Relaxed structures: V11Pt

Films of V11Pt with (001) faces were cut to different thicknesses. Each has the bulk's composition, and bare surfaces. Indices refer to the conventional cell of the ordered crystal (Immm). On the cubic axes of the simpler crystal in which V and Pt aren't told apart, (001) is of the type {110}. The in-plane lattice was held at the bulk's, and all atoms relaxed.

V11Pt (Immm), relaxed in PBEsol:
{"group": "Immm", "cell": {"a": 4.233, "b": 5.929, "c": 12.451}, "sites": [["Pt", "2d", 0, 0.5, 0], ["V", "2a", 0, 0, 0], ["V", "4h", 0, 0.2604, 0.5], ["V", "4i", 0, 0, 0.3337], ["V", "4j", 0, 0.5, 0.3342], ["V", "8l", 0, 0.244, 0.1708]]}

The (001) surface of V11Pt (Immm), 6.2 Å film, relaxed in r2SCAN:
12
Lattice="5.9803 0 0 0 4.2721 0 0 0 17.2518" pbc="T T F"
V 1.54 2.136 6.525
V 4.44 2.136 6.525
V 0 0 6.608
V 2.99 0 6.655
V 1.535 0 8.626
V 4.445 0 8.626
Pt 0 2.136 8.626
V 2.99 2.136 8.626
V 0 0 10.644
V 2.99 0 10.597
V 1.54 2.136 10.727
V 4.44 2.136 10.727

The (001) surface of V11Pt (Immm), 6.2 Å film, relaxed in PBEsol:
12
Lattice="5.9286 0 0 0 4.2325 0 0 0 17.2518" pbc="T T F"
V 1.527 2.116 6.533
V 4.402 2.116 6.533
V 0 0 6.617
V 2.964 0 6.648
V 1.528 0 8.626
V 4.4 0 8.626
Pt 0 2.116 8.626
V 2.964 2.116 8.626
V 0 0 10.635
V 2.964 0 10.604
V 1.527 2.116 10.719
V 4.402 2.116 10.719

The (001) surface of V11Pt (Immm), 12.4 Å film, relaxed in r2SCAN:
24
Lattice="5.9803 0 0 0 4.2721 0 0 0 23.4768" pbc="T T F"
V 1.526 2.136 6.547
V 4.454 2.136 6.547
V 0 0 6.578
V 2.99 0 6.665
V 1.542 0 8.605
V 4.438 0 8.605
Pt 0 2.136 8.618
V 2.99 2.136 8.612
V 0 0 10.698
V 2.99 0 10.691
V 1.548 2.136 10.768
V 4.433 2.136 10.768
V 1.442 0 12.709
V 4.538 0 12.709
V 0 2.136 12.786
V 2.99 2.136 12.779
V 0 0 14.865
Pt 2.99 0 14.859
V 1.448 2.136 14.871
V 4.532 2.136 14.871
V 0 2.136 16.812
V 1.464 0 16.93
V 4.516 0 16.93
V 2.99 2.136 16.899

The (001) surface of V11Pt (Immm), 12.4 Å film, relaxed in PBEsol:
24
Lattice="5.9286 0 0 0 4.2325 0 0 0 23.4768" pbc="T T F"
V 0 0 6.604
V 1.512 2.116 6.56
V 4.416 2.116 6.56
V 2.964 0 6.667
V 1.536 0 8.62
V 4.393 0 8.62
Pt 0 2.116 8.631
V 2.964 2.116 8.623
V 0 0 10.698
V 2.964 0 10.695
V 1.534 2.116 10.768
V 4.395 2.116 10.768
V 1.431 0 12.709
V 4.498 0 12.709
V 0 2.116 12.782
V 2.964 2.116 12.779
Pt 2.964 0 14.846
V 0 0 14.853
V 1.429 2.116 14.857
V 4.5 2.116 14.857
V 0 2.116 16.81
V 1.452 0 16.917
V 4.477 0 16.917
V 2.964 2.116 16.872

The (001) surface of V11Pt (Immm), 18.7 Å film, relaxed in r2SCAN:
36
Lattice="5.9803 0 0 0 4.2721 0 0 0 29.7018" pbc="T T F"
V 1.527 2.136 6.533
V 4.454 2.136 6.533
V 0 0 6.57
V 2.99 0 6.653
V 1.542 0 8.593
V 4.438 0 8.593
Pt 0 2.136 8.609
V 2.99 2.136 8.599
V 0 0 10.686
V 2.99 0 10.679
V 1.547 2.136 10.755
V 4.434 2.136 10.755
V 1.46 0 12.712
V 4.52 0 12.712
V 0 2.136 12.784
V 2.99 2.136 12.765
V 0 0 14.851
Pt 2.99 0 14.851
V 1.437 2.136 14.851
V 4.543 2.136 14.851
V 0 2.136 16.917
V 2.99 2.136 16.937
V 1.46 0 16.989
V 4.52 0 16.989
V 1.547 2.136 18.946
V 4.434 2.136 18.946
V 0 0 19.016
V 2.99 0 19.023
V 1.542 0 21.109
V 4.438 0 21.109
Pt 0 2.136 21.093
V 2.99 2.136 21.103
V 2.99 0 23.049
V 0 0 23.132
V 1.527 2.136 23.169
V 4.454 2.136 23.169

The (001) surface of V11Pt (Immm), 18.7 Å film, relaxed in PBEsol:
36
Lattice="5.9286 0 0 0 4.2325 0 0 0 29.7018" pbc="T T F"
V 0 0 6.61
V 1.513 2.116 6.559
V 4.416 2.116 6.559
V 2.964 0 6.669
V 1.534 0 8.619
V 4.394 0 8.619
Pt 0 2.116 8.635
V 2.964 2.116 8.622
V 0 0 10.696
V 2.964 0 10.698
V 1.532 2.116 10.767
V 4.397 2.116 10.767
V 1.447 0 12.722
V 4.482 0 12.722
V 0 2.116 12.787
V 2.964 2.116 12.78
V 0 0 14.851
Pt 2.964 0 14.851
V 1.419 2.116 14.851
V 4.51 2.116 14.851
V 0 2.116 16.915
V 2.964 2.116 16.922
V 1.447 0 16.98
V 4.482 0 16.98
V 1.532 2.116 18.934
V 4.397 2.116 18.934
V 0 0 19.006
V 2.964 0 19.004
V 1.534 0 21.083
V 4.394 0 21.083
Pt 0 2.116 21.067
V 2.964 2.116 21.08
V 2.964 0 23.033
V 0 0 23.091
V 1.513 2.116 23.142
V 4.416 2.116 23.142
